Relaxed structures from a DFT study of Ti on Ta's site at the stacking fault on (0001) in TaSi2 (P6222)

They can include metastable forms and reference structures, such as a clean host or a free molecule. Learned potentials proposed many of the starting structures, and made any amorphous part.

A guest at one site (Si96Ta47Ti), relaxed in r2SCAN:
144
Lattice="9.5525 0 0 -4.7762 8.2727 0 -1.1941 2.0682 26.3505" pbc="T T T"
Si 1.134 0.656 1.039
Si 5.911 0.656 1.038
Ta -1.194 2.07 1.039
Ta 3.582 2.07 1.039
Si 1.254 3.482 1.038
Si 6.03 3.483 1.039
Si -1.254 4.792 1.039
Si 3.522 4.792 1.039
Ta -3.582 6.206 1.039
Ta 1.194 6.206 1.039
Si -1.135 7.619 1.038
Si 3.642 7.619 1.038
Si 0 1.31 3.226
Si 4.776 1.311 3.226
Si 2.389 2.826 3.227
Si 7.165 2.826 3.226
Ta 0 4.137 3.225
Ta 4.776 4.136 3.226
Si -2.389 5.447 3.226
Si 2.387 5.447 3.226
Si 0 6.963 3.226
Si 4.776 6.963 3.226
Ta -2.388 8.273 3.226
Ta 2.388 8.273 3.225
Si 3.64 0.655 5.414
Si 8.416 0.655 5.414
Ta 1.193 2.069 5.411
Ta 5.969 2.069 5.411
Si -1.253 3.482 5.414
Si 3.523 3.483 5.415
Si 1.252 4.791 5.414
Si 6.028 4.792 5.414
Ta -1.195 6.205 5.41
Ta 3.581 6.205 5.411
Si -3.642 7.619 5.414
Si 1.135 7.619 5.414
Si 1.133 0.66 7.602
Si 5.909 0.659 7.601
Ta 3.582 2.069 7.603
Ta 8.357 2.068 7.602
Si 1.254 3.476 7.604
Si 6.029 3.478 7.602
Si -1.255 4.795 7.602
Si 3.52 4.796 7.604
Ta -3.583 6.205 7.602
Ta 1.193 6.204 7.603
Si -1.134 7.614 7.601
Si 3.642 7.613 7.602
Si 0.001 1.287 9.786
Si 4.775 1.288 9.784
Si 2.388 2.847 9.788
Si 7.163 2.847 9.785
Ta -0.001 4.138 9.799
Ta 4.776 4.134 9.799
Si -2.389 5.424 9.784
Si 2.386 5.424 9.787
Si -0.001 6.983 9.785
Si 4.773 6.984 9.787
Ta -2.389 8.269 9.797
Ta 2.387 8.275 9.797
Ta 1.191 2.072 11.939
Ta 5.967 2.064 11.937
Ta -1.193 6.203 11.937
Ta 3.583 6.195 11.939
Si -1.207 3.341 11.989
Si 3.562 3.364 12.007
Si 1.214 4.904 12.007
Si 5.983 4.928 11.989
Si -3.592 7.477 11.993
Si 1.185 7.474 11.987
Si -1.185 9.067 11.987
Si 3.591 9.064 11.993
Si 7.167 1.348 14.222
Si 2.393 1.362 14.222
Si 0.005 2.793 14.222
Si 4.752 2.789 14.224
Ta -2.387 4.134 14.208
Ti 2.389 4.134 14.205
Si 0.025 5.479 14.223
Si 4.772 5.475 14.221
Si -2.39 6.92 14.223
Si 2.384 6.906 14.223
Ta -4.775 8.27 14.207
Ta 0.001 8.27 14.205
Si -1.219 3.369 16.443
Si 3.548 3.391 16.424
Si 1.23 4.881 16.423
Si 5.997 4.903 16.443
Si -3.603 7.503 16.438
Si 1.173 7.504 16.444
Si -1.17 9.041 16.444
Si 3.605 9.042 16.437
Ta 1.197 2.073 16.488
Ta 5.971 2.067 16.49
Ta -1.191 6.205 16.49
Ta 3.583 6.198 16.489
Si 2.461 2.73 18.637
Si 7.233 2.728 18.64
Ta 0 4.138 18.635
Ta 4.776 4.135 18.635
Si -2.455 5.546 18.64
Si 2.317 5.544 18.637
Si 0.071 6.863 18.64
Si 4.844 6.863 18.639
Ta -2.388 8.272 18.638
Ta 2.388 8.274 18.637
Si -4.842 9.683 18.639
Si -0.069 9.684 18.64
Si -0.055 2.722 20.823
Si 4.721 2.722 20.825
Ta -2.387 4.137 20.828
Ta 2.389 4.137 20.83
Si 0.057 5.552 20.825
Si 4.833 5.552 20.823
Si -2.444 6.857 20.825
Si 2.332 6.856 20.823
Ta -4.776 8.274 20.828
Ta 0.001 8.273 20.828
Si -2.331 9.691 20.823
Si 2.446 9.69 20.825
Ta 1.194 2.069 23.017
Ta 5.971 2.069 23.018
Si -1.193 3.379 23.014
Si 3.583 3.379 23.015
Si 1.194 4.895 23.015
Si 5.97 4.895 23.014
Ta -1.194 6.206 23.018
Ta 3.583 6.205 23.017
Si -3.582 7.516 23.014
Si 1.195 7.516 23.014
Si -1.194 9.032 23.014
Si 3.582 9.032 23.015
Si 2.447 2.725 25.202
Si 7.223 2.725 25.203
Ta -0.001 4.138 25.203
Ta 4.776 4.138 25.203
Si -2.447 5.55 25.203
Si 2.329 5.55 25.203
Si 0.059 6.862 25.203
Si 4.835 6.862 25.202
Ta -2.389 8.274 25.203
Ta 2.388 8.274 25.203
Si -4.835 9.687 25.203
Si -0.059 9.687 25.203

A guest at one site (Si96Ta47Ti), relaxed in r2SCAN:
144
Lattice="9.5525 0 0 -4.7762 8.2727 0 -1.1941 2.0682 26.3505" pbc="T T T"
Si 1.135 0.655 1.039
Si 5.911 0.655 1.039
Ta -1.194 2.069 1.039
Ta 3.582 2.069 1.039
Si 1.253 3.482 1.039
Si 6.03 3.482 1.039
Si -1.254 4.792 1.039
Si 3.522 4.792 1.039
Ta -3.582 6.206 1.039
Ta 1.194 6.205 1.04
Si -1.135 7.618 1.039
Si 3.642 7.618 1.039
Si -0.001 1.31 3.227
Si 4.776 1.31 3.228
Si 2.389 2.826 3.227
Si 7.165 2.826 3.228
Ta -0.001 4.136 3.226
Ta 4.776 4.137 3.226
Si -2.389 5.447 3.228
Si 2.387 5.446 3.228
Si 0 6.962 3.228
Si 4.777 6.962 3.228
Ta -2.388 8.273 3.226
Ta 2.388 8.272 3.226
Si 3.639 0.655 5.416
Si 8.416 0.655 5.415
Ta 1.193 2.069 5.41
Ta 5.969 2.069 5.412
Si -1.253 3.482 5.416
Si 3.523 3.482 5.415
Si 1.252 4.79 5.416
Si 6.028 4.791 5.415
Ta -1.195 6.205 5.413
Ta 3.581 6.205 5.412
Si -3.641 7.62 5.416
Si 1.135 7.619 5.415
Si 1.129 0.661 7.606
Si 5.91 0.658 7.604
Ta 3.583 2.071 7.605
Ta 8.357 2.067 7.605
Si 1.258 3.476 7.606
Si 6.029 3.478 7.604
Si -1.255 4.794 7.604
Si 3.52 4.794 7.605
Ta -3.583 6.205 7.603
Ta 1.194 6.205 7.603
Si -1.134 7.615 7.605
Si 3.644 7.615 7.605
Si 0.018 1.319 9.803
Si 4.776 1.285 9.784
Si 2.368 2.816 9.805
Si 7.162 2.851 9.786
Ta -0.003 4.134 9.797
Ta 4.773 4.135 9.801
Si -2.39 5.423 9.786
Si 2.387 5.42 9.784
Si 0 6.984 9.787
Si 4.776 6.989 9.785
Ta -2.386 8.274 9.797
Ta 2.39 8.274 9.801
Ti 1.193 2.067 11.942
Ta 5.969 2.066 11.936
Ta -1.195 6.202 11.94
Ta 3.581 6.203 11.933
Si -1.19 3.33 11.992
Si 3.551 3.327 11.988
Si 1.204 4.921 11.99
Si 5.981 4.929 11.99
Si -3.592 7.485 11.991
Si 1.183 7.477 11.99
Si -1.198 9.076 11.992
Si 3.614 9.079 11.988
Si 7.166 1.349 14.222
Si 2.385 1.357 14.201
Si 0.004 2.776 14.201
Si 4.775 2.784 14.222
Ta -2.387 4.135 14.205
Ta 2.392 4.139 14.208
Si 0.003 5.486 14.222
Si 4.782 5.484 14.218
Si -2.39 6.92 14.223
Si 2.383 6.922 14.218
Ta 0 8.27 14.205
Ta 4.773 8.267 14.208
Si -1.212 3.367 16.433
Si 3.56 3.369 16.439
Si 1.218 4.903 16.439
Si 5.996 4.902 16.44
Si -3.604 7.506 16.44
Si 1.17 7.507 16.441
Si -1.174 9.042 16.432
Si 3.607 9.04 16.439
Ta 1.196 2.068 16.487
Ta 5.972 2.068 16.491
Ta -1.193 6.204 16.49
Ta 3.584 6.204 16.487
Si 2.457 2.728 18.638
Si 7.235 2.729 18.638
Ta 0 4.136 18.634
Ta 4.777 4.136 18.636
Si -2.456 5.546 18.639
Si 2.32 5.547 18.638
Si 0.069 6.864 18.639
Si 4.845 6.863 18.638
Ta -2.389 8.273 18.634
Ta 2.387 8.274 18.636
Si -4.844 9.682 18.638
Si -0.07 9.682 18.638
Si -0.056 2.721 20.823
Si 4.721 2.721 20.823
Ta -2.388 4.137 20.828
Ta 2.389 4.137 20.828
Si 0.057 5.552 20.823
Si 4.833 5.553 20.824
Si -2.444 6.858 20.823
Si 2.333 6.857 20.824
Ta -4.775 8.273 20.828
Ta 0.001 8.273 20.828
Si -2.331 9.689 20.823
Si 2.445 9.69 20.823
Ta 1.194 2.069 23.017
Ta 5.971 2.069 23.018
Si -1.193 3.379 23.015
Si 3.583 3.379 23.014
Si 1.194 4.895 23.015
Si 5.97 4.895 23.015
Ta -1.194 6.205 23.017
Ta 3.582 6.205 23.018
Si -3.582 7.515 23.015
Si 1.195 7.515 23.015
Si -1.194 9.031 23.015
Si 3.582 9.032 23.014
Si 2.447 2.725 25.203
Si 7.223 2.725 25.203
Ta -0.001 4.138 25.203
Ta 4.775 4.138 25.203
Si 2.329 5.55 25.203
Si -2.447 5.55 25.203
Si 0.059 6.861 25.203
Si 4.835 6.861 25.203
Ta -2.389 8.274 25.203
Ta 2.387 8.274 25.202
Si -4.835 9.686 25.203
Si -0.059 9.686 25.203

A guest at one site (Si96Ta47Ti), relaxed in r2SCAN:
144
Lattice="9.5525 0 0 -4.7762 8.2727 0 -1.1941 2.0682 26.3505" pbc="T T T"
Si 1.134 0.656 1.039
Si 5.911 0.656 1.039
Ta -1.194 2.07 1.039
Ta 3.583 2.07 1.04
Si 1.254 3.482 1.04
Si 6.03 3.483 1.039
Si -1.254 4.793 1.04
Si 3.522 4.792 1.039
Ta -3.582 6.206 1.04
Ta 1.194 6.206 1.039
Si -1.135 7.619 1.039
Si 3.642 7.619 1.039
Si -0.002 1.31 3.226
Si 4.776 1.311 3.228
Si 2.39 2.827 3.228
Si 7.164 2.826 3.227
Ta 0 4.137 3.226
Ta 4.776 4.136 3.224
Si -2.39 5.447 3.228
Si 2.388 5.447 3.227
Si 0.001 6.964 3.227
Si 4.776 6.962 3.228
Ta -2.389 8.273 3.226
Ta 2.388 8.273 3.226
Si 3.64 0.654 5.414
Si 8.416 0.655 5.416
Ta 1.192 2.068 5.408
Ta 5.97 2.07 5.413
Si -1.256 3.483 5.416
Si 3.522 3.486 5.416
Si 1.254 4.79 5.415
Si 6.029 4.788 5.416
Ta -1.194 6.206 5.408
Ta 3.581 6.205 5.412
Si -3.642 7.62 5.414
Si 1.135 7.619 5.416
Si 1.132 0.66 7.604
Si 5.908 0.66 7.603
Ta 3.583 2.069 7.599
Ta 8.356 2.07 7.603
Si 1.255 3.475 7.601
Si 6.001 3.48 7.621
Si -1.257 4.798 7.6
Si 3.55 4.793 7.621
Ta 1.196 6.204 7.603
Ta 5.968 6.205 7.599
Si -1.134 7.612 7.604
Si 3.642 7.612 7.603
Si 0 1.286 9.782
Si 4.777 1.299 9.784
Si 2.406 2.862 9.783
Si 7.142 2.862 9.781
Ta -0.001 4.136 9.796
Ti 4.775 4.135 9.796
Si -2.409 5.409 9.781
Si 2.408 5.409 9.779
Si -0.002 6.985 9.783
Si 4.773 6.972 9.785
Ta -2.389 8.271 9.803
Ta 2.387 8.272 9.796
Ta 1.197 2.068 11.934
Ta 5.973 2.069 11.939
Ta -1.199 6.198 11.933
Ta 3.578 6.198 11.939
Si -1.204 3.34 11.989
Si 3.588 3.37 11.973
Si 1.204 4.928 11.988
Si 5.964 4.898 11.973
Si -3.594 7.471 11.989
Si 1.183 7.477 11.986
Si -1.183 9.07 11.989
Si 3.594 9.063 11.986
Si 7.169 1.349 14.22
Si 2.392 1.351 14.219
Si -0.002 2.781 14.22
Si 4.771 2.783 14.22
Ta -2.387 4.136 14.206
Ta 2.388 4.132 14.207
Si 0.003 5.487 14.22
Si 4.782 5.485 14.22
Si -2.391 6.916 14.22
Si 2.386 6.919 14.22
Ta -4.774 8.271 14.207
Ta -0.001 8.269 14.207
Si -1.216 3.369 16.441
Si 3.56 3.369 16.442
Si 1.219 4.903 16.44
Si 5.995 4.903 16.441
Si -3.604 7.505 16.441
Si 1.172 7.505 16.442
Si -1.17 9.039 16.44
Si 3.607 9.039 16.441
Ta 1.196 2.067 16.49
Ta 5.973 2.067 16.49
Ta -1.192 6.205 16.49
Ta 3.584 6.204 16.49
Si 2.458 2.727 18.64
Si 7.234 2.728 18.64
Ta 0 4.137 18.637
Ta 4.776 4.137 18.637
Si -2.456 5.547 18.64
Si 2.32 5.546 18.64
Si 0.07 6.864 18.64
Si 4.846 6.864 18.64
Ta -2.388 8.273 18.637
Ta 2.388 8.273 18.637
Si -4.844 9.683 18.64
Si -0.068 9.683 18.64
Si -0.055 2.721 20.825
Si 4.721 2.721 20.825
Ta -2.388 4.137 20.829
Ta 2.389 4.137 20.829
Si 0.057 5.553 20.825
Si 4.833 5.553 20.825
Si -2.444 6.857 20.825
Si 2.333 6.858 20.825
Ta -4.775 8.274 20.829
Ta 0.001 8.274 20.829
Si -2.331 9.69 20.825
Si 2.445 9.69 20.825
Ta 1.194 2.069 23.018
Ta 5.971 2.069 23.018
Si -1.193 3.379 23.015
Si 3.583 3.379 23.015
Si 1.194 4.895 23.015
Si 5.97 4.896 23.015
Ta -1.194 6.205 23.018
Ta 3.583 6.206 23.019
Si -3.582 7.516 23.015
Si 1.195 7.516 23.015
Si -1.194 9.032 23.015
Si 3.583 9.032 23.015
Si 2.447 2.725 25.203
Si 7.223 2.725 25.203
Ta -0.001 4.138 25.203
Ta 4.775 4.138 25.203
Si -2.447 5.551 25.203
Si 2.329 5.551 25.203
Si 0.059 6.862 25.203
Si 4.835 6.862 25.203
Ta -2.389 8.274 25.203
Ta 2.388 8.275 25.203
Si -4.835 9.687 25.203
Si -0.059 9.687 25.203

A guest at one site (Si96Ta47Ti), relaxed in r2SCAN:
144
Lattice="9.5525 0 0 -4.7762 8.2727 0 -1.1941 2.0682 26.3505" pbc="T T T"
Si 1.141 0.66 1.038
Si 5.885 0.666 1.04
Ta -1.194 2.07 1.041
Ti 3.583 2.07 1.039
Si 1.279 3.472 1.04
Si 6.024 3.479 1.038
Si -1.254 4.792 1.038
Si 3.519 4.765 1.037
Ta -3.582 6.206 1.037
Ta 1.194 6.206 1.039
Si -1.131 7.646 1.036
Si 3.642 7.619 1.038
Si -0.001 1.311 3.225
Si 4.76 1.335 3.208
Si 2.404 2.801 3.208
Si 7.165 2.826 3.225
Ta 0.002 4.135 3.222
Ta 4.777 4.135 3.226
Si -2.386 5.447 3.223
Si 2.39 5.448 3.226
Si -0.002 6.962 3.226
Si 4.774 6.962 3.223
Ta -2.389 8.274 3.226
Ta 2.385 8.274 3.222
Si 3.644 0.656 5.41
Si 8.415 0.655 5.411
Ta 1.193 2.069 5.407
Ta 5.969 2.068 5.407
Si -1.253 3.482 5.411
Si 3.519 3.481 5.41
Si 1.253 4.79 5.41
Si 6.029 4.791 5.411
Ta -1.194 6.204 5.411
Ta 3.581 6.206 5.411
Si -3.642 7.618 5.412
Si 1.133 7.62 5.411
Si 1.133 0.66 7.598
Si 5.91 0.66 7.599
Ta -1.195 2.068 7.601
Ta 3.581 2.068 7.602
Si 1.253 3.476 7.599
Si 6.029 3.476 7.598
Si -1.255 4.794 7.599
Si 3.521 4.794 7.598
Ta -3.583 6.205 7.601
Ta 1.193 6.205 7.6
Si -1.135 7.614 7.598
Si 3.641 7.614 7.599
Si -0.001 1.286 9.782
Si 4.776 1.286 9.782
Si 2.386 2.849 9.784
Si 7.162 2.848 9.783
Ta -0.001 4.136 9.797
Ta 4.775 4.135 9.796
Si -2.389 5.422 9.782
Si 2.388 5.422 9.782
Si -0.002 6.984 9.783
Si 4.774 6.985 9.783
Ta -2.389 8.272 9.796
Ta 2.387 8.271 9.797
Ta 1.193 2.065 11.936
Ta 5.969 2.065 11.936
Ta -1.195 6.201 11.936
Ta 3.581 6.201 11.936
Si -1.205 3.34 11.988
Si 3.571 3.34 11.988
Si 1.205 4.927 11.988
Si 5.981 4.927 11.988
Si -3.593 7.477 11.988
Si 1.183 7.476 11.988
Si -1.183 9.063 11.988
Si 3.593 9.063 11.988
Si 2.391 1.35 14.223
Si 7.167 1.35 14.223
Si -0.002 2.781 14.223
Si 4.775 2.781 14.223
Ta -2.387 4.134 14.206
Ta 2.389 4.134 14.207
Si 0.003 5.487 14.223
Si 4.779 5.486 14.222
Si -2.39 6.918 14.223
Si 2.386 6.917 14.223
Ta -4.775 8.27 14.206
Ta 0.001 8.27 14.206
Si -1.217 3.37 16.444
Si 3.56 3.37 16.444
Si 1.219 4.902 16.443
Si 5.996 4.902 16.443
Si -3.605 7.506 16.444
Si 1.171 7.506 16.444
Si -1.168 9.039 16.443
Si 3.608 9.039 16.443
Ta 1.196 2.068 16.491
Ta 5.972 2.068 16.491
Ta -1.192 6.204 16.491
Ta 3.584 6.204 16.49
Si 2.458 2.727 18.642
Si 7.234 2.727 18.642
Ta 0 4.137 18.639
Ta 4.776 4.138 18.639
Si -2.456 5.547 18.642
Si 2.32 5.548 18.642
Si 0.069 6.863 18.643
Si 4.846 6.864 18.642
Ta -2.388 8.273 18.638
Ta 2.388 8.274 18.638
Si -4.844 9.684 18.642
Si -0.067 9.684 18.643
Si -0.055 2.722 20.828
Si 4.72 2.723 20.827
Ta -2.387 4.138 20.831
Ta 2.389 4.138 20.83
Si 0.058 5.552 20.827
Si 4.833 5.553 20.828
Si -2.445 6.859 20.826
Si 2.333 6.858 20.826
Ta -4.775 8.274 20.831
Ta 0.001 8.274 20.831
Si -2.332 9.689 20.826
Si 2.446 9.689 20.826
Ta 1.195 2.069 23.021
Ta 5.971 2.068 23.017
Si -1.194 3.379 23.017
Si 3.58 3.376 23.019
Si 1.197 4.899 23.019
Si 5.971 4.896 23.017
Ta -1.194 6.207 23.017
Ta 3.582 6.206 23.021
Si -3.581 7.516 23.018
Si 1.195 7.514 23.018
Si -1.194 9.034 23.018
Si 3.582 9.031 23.018
Si 7.221 2.724 25.206
Si 2.433 2.752 25.221
Ta 0 4.137 25.202
Ta 4.775 4.14 25.202
Si 2.342 5.524 25.221
Si -2.445 5.552 25.206
Si 0.057 6.86 25.202
Si 4.835 6.862 25.204
Ta -2.389 8.278 25.206
Ta 2.387 8.272 25.206
Si -4.835 9.687 25.204
Si -0.057 9.689 25.203

A guest at one site (Si96Ta47Ti), relaxed in r2SCAN:
144
Lattice="9.5525 0 0 -4.7762 8.2727 0 -1.1941 2.0682 26.3505" pbc="T T T"
Si 1.136 0.654 1.035
Si 5.924 0.682 1.02
Ta -1.195 2.068 1.04
Ta 3.583 2.071 1.04
Si 1.251 3.485 1.035
Si 6.016 3.456 1.021
Si -1.251 4.791 1.039
Si 3.523 4.792 1.037
Ta -3.582 6.203 1.036
Ta 1.194 6.209 1.036
Si -1.137 7.621 1.039
Si 3.641 7.619 1.037
Si 0 1.31 3.224
Si 4.778 1.307 3.222
Si 2.388 2.827 3.224
Si 7.162 2.829 3.222
Ta 0 4.138 3.226
Ta 4.777 4.137 3.222
Si -2.39 5.445 3.223
Si 2.387 5.447 3.223
Si 0.001 6.965 3.223
Si 4.777 6.962 3.223
Ta -2.389 8.272 3.226
Ta 2.387 8.273 3.222
Si 3.641 0.656 5.412
Si 8.416 0.655 5.411
Ta 1.193 2.069 5.408
Ta 5.969 2.069 5.409
Si -1.254 3.481 5.412
Si 3.523 3.482 5.411
Si 1.253 4.792 5.413
Si 6.028 4.791 5.412
Ta -1.195 6.205 5.407
Ta 3.581 6.205 5.408
Si -3.643 7.618 5.413
Si 1.135 7.618 5.412
Si 1.133 0.659 7.599
Si 5.909 0.659 7.599
Ta -1.195 2.068 7.601
Ta 3.582 2.069 7.601
Si 1.253 3.477 7.599
Si 6.029 3.477 7.599
Si -1.254 4.796 7.598
Si 3.521 4.796 7.599
Ta -3.583 6.205 7.602
Ta 1.193 6.205 7.602
Si -1.135 7.613 7.599
Si 3.641 7.613 7.599
Si -0.001 1.286 9.783
Si 4.776 1.286 9.783
Si 2.386 2.849 9.784
Si 7.163 2.848 9.784
Ta -0.001 4.136 9.797
Ta 4.775 4.135 9.797
Si -2.389 5.422 9.783
Si 2.388 5.422 9.783
Si -0.002 6.985 9.784
Si 4.774 6.985 9.784
Ta -2.389 8.272 9.797
Ta 2.387 8.272 9.797
Ta 1.193 2.065 11.936
Ta 5.969 2.065 11.936
Ta -1.195 6.201 11.936
Ta 3.581 6.201 11.936
Si -1.205 3.34 11.988
Si 3.571 3.34 11.988
Si 1.205 4.927 11.988
Si 5.981 4.927 11.988
Si -3.593 7.477 11.988
Si 1.183 7.477 11.988
Si -1.183 9.063 11.988
Si 3.593 9.064 11.988
Si 2.391 1.35 14.223
Si 7.167 1.35 14.223
Si -0.002 2.781 14.224
Si 4.775 2.781 14.224
Ta -2.387 4.134 14.207
Ta 2.389 4.134 14.207
Si 0.003 5.486 14.223
Si 4.779 5.487 14.223
Si -2.39 6.918 14.223
Si 2.386 6.917 14.224
Ta -4.775 8.27 14.207
Ta 0.001 8.27 14.207
Si -1.216 3.369 16.445
Si 3.559 3.369 16.444
Si 1.219 4.903 16.444
Si 5.996 4.903 16.443
Si -3.605 7.506 16.445
Si 1.171 7.506 16.444
Si -1.168 9.038 16.444
Si 3.607 9.039 16.443
Ta 1.196 2.068 16.491
Ta 5.972 2.068 16.491
Ta -1.192 6.204 16.491
Ta 3.584 6.204 16.491
Si 2.457 2.728 18.642
Si 7.234 2.728 18.644
Ta 0 4.137 18.639
Ta 4.776 4.137 18.638
Si -2.456 5.547 18.642
Si 2.321 5.547 18.644
Si 0.07 6.862 18.642
Si 4.845 6.862 18.643
Ta -2.388 8.274 18.64
Ta 2.388 8.274 18.639
Si -4.844 9.685 18.642
Si -0.067 9.684 18.643
Si -0.055 2.722 20.828
Si 4.717 2.722 20.829
Ta -2.388 4.138 20.832
Ta 2.389 4.137 20.832
Si 0.056 5.553 20.828
Si 4.837 5.552 20.829
Si -2.445 6.856 20.828
Si 2.332 6.858 20.827
Ta -4.775 8.275 20.828
Ta 0 8.273 20.828
Si -2.329 9.691 20.828
Si 2.446 9.689 20.827
Ta 1.197 2.071 23.021
Ta 5.971 2.07 23.017
Si -1.194 3.38 23.016
Si 3.599 3.404 23.033
Si 1.194 4.895 23.016
Si 5.954 4.871 23.033
Ta -1.197 6.204 23.022
Ta 3.582 6.204 23.017
Si -3.584 7.517 23.015
Si 1.192 7.517 23.018
Si -1.191 9.031 23.015
Si 3.585 9.031 23.019
Si 2.472 2.736 25.201
Si 7.217 2.729 25.203
Ta -0.001 4.138 25.2
Ti 4.775 4.138 25.203
Si -2.472 5.54 25.201
Si 2.335 5.547 25.203
Si 4.839 6.835 25.205
Si 0.059 6.862 25.203
Ta -2.389 8.275 25.203
Ta 2.387 8.275 25.205
Si -4.836 9.687 25.203
Si -0.063 9.714 25.205
